Relaxed structures from a DFT study of Mg on Si's site next to interstitial C in SiC (P63mc); 4H polytype

They can include metastable forms, forms that only their symmetry keeps from distorting, and reference structures, such as a clean host or a free molecule. Many lattices were held, and may come from another functional. Learned potentials proposed many of the starting structures, and made any amorphous part.

A supercell with the defect (49 C, 1 Mg and 47 Si atoms, charge -2), relaxed in r2SCAN:
97
Lattice="9.2337 5.3311 0 -9.2337 5.3311 0 0 5.3311 10.0772" pbc="T T T"
Mg 4.617 2.839 0.032
Si -6.403 5.306 0.057
Si -2.832 5.306 0.061
C -1.537 2.665 1.892
C 1.536 2.66 1.888
C -6.186 5.329 1.918
C -3.047 5.328 1.921
C 0.017 5.326 1.894
C 3.082 5.329 1.887
C 6.149 5.329 1.887
C -1.538 7.992 1.888
C 1.537 7.997 1.892
C 4.616 8.003 1.881
C -0.019 10.657 1.896
C -4.617 7.982 2.077
Si 0.002 1.772 2.52
Si -1.517 4.433 2.544
Si 1.547 4.433 2.517
Si 4.617 4.418 2.539
Si -4.616 4.452 2.501
Si -6.148 7.121 2.543
Si -3.085 7.121 2.544
Si -0.002 7.104 2.519
Si 3.079 7.103 2.513
Si 6.155 7.103 2.514
Si -1.548 9.764 2.518
Si 1.519 9.765 2.543
C -1.53 4.431 4.428
C 1.533 4.432 4.401
C -6.177 7.1 4.44
C -3.055 7.1 4.441
C 0.002 7.097 4.413
C 3.079 7.108 4.403
C 6.156 7.108 4.403
C -4.616 9.788 4.425
C -1.532 9.762 4.402
C 1.533 9.761 4.426
C 4.618 9.79 4.39
C 0 12.428 4.413
Si -3.073 5.333 5.045
Si 0.003 5.322 5.047
Si 3.071 5.32 5.023
Si -4.617 7.999 5.032
Si 1.539 7.983 5.043
Si 4.617 8.019 5.023
Si 7.696 7.984 5.045
Si -3.072 10.652 5.023
Si -0.002 10.654 5.047
Si 3.074 10.665 5.045
Si -7.701 7.993 5.05
Si -1.533 7.993 5.05
C -0.008 5.329 6.929
C -4.618 7.997 6.932
C -1.532 8.002 6.933
C 1.533 7.981 6.918
C 4.616 8.059 6.88
C -6.172 10.639 6.87
C -3.068 10.641 6.871
C 0.005 10.66 6.928
C 3.078 10.671 6.916
C 6.155 10.671 6.916
C -1.536 13.312 6.918
C 1.528 13.332 6.932
Si -6.161 8.902 7.542
Si -3.079 8.903 7.543
Si -4.618 11.631 7.476
Si -1.548 6.227 7.56
Si 1.547 6.213 7.571
Si 0.005 8.886 7.566
Si 3.056 8.89 7.569
Si 6.173 8.89 7.57
Si -1.552 11.544 7.571
Si 1.544 11.558 7.56
Si 4.615 11.551 7.553
Si -0.01 14.217 7.566
C -5.285 11.645 9.201
C -3.953 11.644 9.209
C 2.884 9.003 9.382
C 6.346 9.004 9.381
C 4.616 11.571 9.449
C 1.373 6.226 9.465
C -1.573 6.266 9.454
C -6.172 8.898 9.451
C -3.064 8.9 9.452
C -0.025 8.9 9.459
C -1.376 11.557 9.463
C 1.573 11.598 9.453
C 0.023 14.233 9.46
Si -4.617 8.025 10.066
Si -1.538 8.01 10.072
Si 1.516 8.014 10.058
Si 0.087 10.667 10.074
Si 3.07 10.676 10.057
Si 6.163 10.676 10.057
Si 9.145 10.667 10.076
Si -1.517 13.346 10.057
Si 1.537 13.342 10.072

A supercell with the defect (49 C, 1 Mg and 47 Si atoms, charge -2), relaxed in HSE06:
97
Lattice="9.2337 5.3311 0 -9.2337 5.3311 0 0 5.3311 10.0772" pbc="T T T"
Mg 4.617 2.843 0.034
Si -6.402 5.304 0.058
Si -2.832 5.305 0.062
C -1.537 2.666 1.893
C 1.536 2.66 1.888
C -6.186 5.329 1.919
C -3.047 5.328 1.923
C 0.016 5.326 1.895
C 3.082 5.329 1.887
C 6.149 5.329 1.887
C -1.537 7.992 1.889
C 1.537 7.997 1.892
C 4.616 8.003 1.881
C -0.019 10.657 1.896
C -4.617 7.981 2.082
Si 0.002 1.772 2.52
Si -1.517 4.433 2.544
Si 1.548 4.433 2.516
Si 4.617 4.42 2.54
Si -4.616 4.452 2.502
Si -6.149 7.121 2.545
Si -3.084 7.121 2.546
Si -0.002 7.104 2.519
Si 3.079 7.104 2.513
Si 6.155 7.103 2.513
Si -1.548 9.764 2.517
Si 1.519 9.765 2.544
C -1.53 4.431 4.429
C 1.532 4.431 4.4
C -6.178 7.1 4.442
C -3.055 7.1 4.442
C 0.002 7.097 4.413
C 3.079 7.108 4.403
C 6.156 7.108 4.403
C -4.616 9.788 4.425
C -1.531 9.762 4.401
C 1.532 9.761 4.427
C 4.618 9.79 4.39
C -0.001 12.428 4.413
Si -3.073 5.333 5.046
Si 0.003 5.322 5.048
Si 3.07 5.32 5.021
Si -4.617 7.999 5.03
Si 1.538 7.983 5.043
Si 4.617 8.019 5.022
Si 7.696 7.984 5.045
Si -3.071 10.652 5.021
Si -0.003 10.654 5.048
Si 3.074 10.664 5.045
Si -7.702 7.993 5.051
Si -1.532 7.993 5.051
C -0.006 5.33 6.93
C -4.619 7.997 6.931
C -1.532 8.002 6.934
C 1.534 7.981 6.918
C 4.616 8.059 6.878
C -6.171 10.638 6.867
C -3.069 10.64 6.868
C 0.003 10.661 6.929
C 3.077 10.67 6.916
C 6.155 10.67 6.916
C -1.537 13.312 6.919
C 1.527 13.332 6.933
Si -6.161 8.901 7.542
Si -3.079 8.902 7.543
Si -4.618 11.63 7.469
Si -1.547 6.226 7.561
Si 1.551 6.213 7.572
Si 0.006 8.886 7.567
Si 3.057 8.889 7.57
Si 6.173 8.889 7.571
Si -1.557 11.544 7.572
Si 1.543 11.557 7.56
Si 4.615 11.55 7.553
Si -0.011 14.218 7.566
C -5.283 11.643 9.195
C -3.954 11.642 9.202
C 2.882 9.005 9.382
C 6.348 9.006 9.381
C 4.616 11.572 9.45
C 1.375 6.226 9.466
C -1.572 6.268 9.454
C -6.172 8.898 9.451
C -3.064 8.9 9.453
C -0.026 8.9 9.46
C -1.377 11.557 9.464
C 1.571 11.6 9.453
C 0.023 14.233 9.46
Si -4.617 8.025 10.065
Si -1.537 8.011 10.072
Si 1.516 8.014 10.058
Si 0.088 10.667 10.074
Si 3.068 10.678 10.056
Si 6.165 10.678 10.056
Si 9.145 10.667 10.076
Si -1.517 13.346 10.057
Si 1.537 13.343 10.072

A supercell with the defect (49 C, 1 Mg and 47 Si atoms, charge -2), relaxed in PBEsol:
97
Lattice="9.2337 5.3311 0 -9.2337 5.3311 0 0 5.3311 10.0772" pbc="T T T"
Mg 4.617 2.851 0.047
Si 9.14 5.334 0.001
Si -6.402 5.31 0.056
Si -2.833 5.31 0.061
C -1.538 2.666 1.892
C 1.536 2.659 1.889
C -6.184 5.33 1.918
C -3.048 5.329 1.922
C 0.016 5.325 1.894
C 3.083 5.328 1.887
C 6.148 5.329 1.887
C -1.537 7.99 1.888
C 1.537 7.998 1.891
C 4.617 8.004 1.88
C -0.019 10.656 1.896
C -4.617 7.981 2.087
Si 0.001 1.771 2.52
Si -1.517 4.433 2.544
Si 1.548 4.432 2.517
Si 4.616 4.422 2.542
Si -4.616 4.453 2.501
Si -6.152 7.119 2.546
Si -3.081 7.119 2.547
Si -0.002 7.103 2.519
Si 3.079 7.104 2.512
Si 6.156 7.104 2.513
Si -1.549 9.763 2.518
Si 1.519 9.765 2.543
C -1.529 4.429 4.429
C 1.533 4.431 4.401
C -6.178 7.099 4.442
C -3.053 7.098 4.443
C 0.002 7.095 4.413
C 3.08 7.106 4.401
C 6.157 7.107 4.402
C -4.616 9.788 4.426
C -1.53 9.76 4.402
C 1.533 9.76 4.427
C 4.618 9.791 4.388
C 0 12.427 4.413
Si -3.073 5.33 5.046
Si 0.003 5.321 5.049
Si 3.069 5.319 5.02
Si -4.617 7.998 5.029
Si 1.539 7.982 5.043
Si 4.618 8.02 5.017
Si 7.697 7.983 5.045
Si -3.07 10.652 5.02
Si -0.002 10.654 5.049
Si 3.074 10.662 5.046
Si -7.702 7.993 5.053
Si -1.531 7.992 5.053
C -0.005 5.329 6.931
C -4.619 7.993 6.93
C -1.532 8 6.936
C 1.533 7.979 6.917
C 4.615 8.058 6.872
C -6.171 10.636 6.871
C -3.071 10.638 6.871
C 0.001 10.66 6.93
C 3.078 10.666 6.918
C 6.155 10.666 6.918
C -1.537 13.31 6.918
C 1.527 13.33 6.935
Si -6.16 8.898 7.542
Si -3.08 8.899 7.543
Si -4.618 11.626 7.453
Si -1.548 6.224 7.561
Si 1.551 6.213 7.574
Si 0.006 8.885 7.567
Si 3.058 8.883 7.566
Si 6.171 8.883 7.568
Si -1.558 11.544 7.574
Si 4.615 11.548 7.553
Si 1.543 11.555 7.56
Si -0.012 14.217 7.567
C -5.289 11.67 9.192
C -3.95 11.668 9.202
C -6.167 8.903 9.449
C 2.882 9.003 9.382
C 6.349 9.004 9.38
C 4.616 11.573 9.45
C 1.37 6.227 9.465
C -1.576 6.269 9.454
C -3.068 8.905 9.45
C -0.024 8.9 9.459
C -1.373 11.557 9.463
C 1.576 11.601 9.452
C 0.022 14.233 9.461
Si -4.617 8.027 10.065
Si -1.539 8.014 10.072
Si 1.515 8.01 10.061
Si 0.093 10.665 10.076
Si 3.072 10.68 10.059
Si 6.161 10.68 10.059
Si -1.516 13.341 10.058
Si 1.54 13.347 10.072

A supercell with the defect (49 C, 1 Mg and 47 Si atoms, charge -2), relaxed in RPBE:
97
Lattice="9.2337 5.3311 0 -9.2337 5.3311 0 0 5.3311 10.0772" pbc="T T T"
Mg 4.617 2.852 0.045
Si 9.14 5.334 0.001
Si -6.403 5.308 0.057
Si -2.831 5.308 0.062
C -1.538 2.665 1.892
C 1.536 2.659 1.888
C -6.184 5.329 1.918
C -3.049 5.329 1.922
C 0.017 5.325 1.895
C 3.083 5.328 1.887
C 6.148 5.329 1.887
C -1.537 7.99 1.888
C 1.537 7.997 1.891
C 4.617 8.003 1.88
C -0.019 10.656 1.896
C -4.617 7.981 2.085
Si 0.002 1.771 2.52
Si -1.517 4.433 2.544
Si 1.548 4.432 2.517
Si 4.617 4.421 2.542
Si -4.616 4.452 2.501
Si -6.151 7.119 2.546
Si -3.082 7.119 2.547
Si -0.002 7.103 2.519
Si 3.079 7.104 2.513
Si 6.155 7.103 2.513
Si -1.549 9.763 2.518
Si 1.519 9.765 2.543
C -1.53 4.43 4.428
C 1.533 4.431 4.401
C -6.178 7.099 4.442
C -3.054 7.099 4.443
C 0.002 7.095 4.413
C 3.08 7.107 4.401
C 6.157 7.107 4.402
C -4.616 9.789 4.426
C -1.531 9.761 4.402
C 1.533 9.76 4.426
C 4.618 9.791 4.388
C 0 12.427 4.413
Si -3.073 5.331 5.046
Si 0.003 5.321 5.049
Si 3.069 5.32 5.02
Si -4.617 7.998 5.029
Si 1.538 7.982 5.043
Si 4.617 8.02 5.017
Si 7.697 7.983 5.044
Si -3.071 10.652 5.02
Si -0.003 10.654 5.048
Si 3.074 10.663 5.046
Si -7.702 7.993 5.052
Si -1.531 7.992 5.052
C -0.005 5.329 6.931
C -4.619 7.994 6.93
C -1.532 8.001 6.935
C 1.533 7.979 6.917
C 4.615 8.06 6.873
C -6.17 10.637 6.87
C -3.07 10.639 6.87
C 0.002 10.66 6.93
C 3.078 10.667 6.917
C 6.155 10.667 6.917
C -1.537 13.31 6.918
C 1.527 13.331 6.935
Si -6.16 8.898 7.542
Si -3.08 8.9 7.543
Si -4.618 11.627 7.458
Si -1.548 6.224 7.561
Si 1.551 6.213 7.574
Si 0.006 8.885 7.567
Si 3.057 8.884 7.567
Si 6.172 8.884 7.568
Si -1.558 11.544 7.574
Si 4.615 11.548 7.552
Si 1.543 11.555 7.56
Si -0.012 14.217 7.566
C -5.29 11.666 9.195
C -3.948 11.664 9.204
C -6.167 8.902 9.449
C 2.882 9.004 9.382
C 6.348 9.005 9.381
C 4.616 11.573 9.45
C 1.369 6.227 9.465
C -1.576 6.269 9.453
C -3.068 8.904 9.45
C -0.025 8.9 9.459
C -1.372 11.558 9.463
C 1.576 11.601 9.452
C 0.022 14.233 9.46
Si -4.617 8.026 10.065
Si -1.539 8.014 10.072
Si 1.515 8.011 10.06
Si 0.093 10.665 10.076
Si 3.071 10.68 10.059
Si 6.161 10.68 10.059
Si -1.517 13.342 10.058
Si 1.54 13.347 10.072
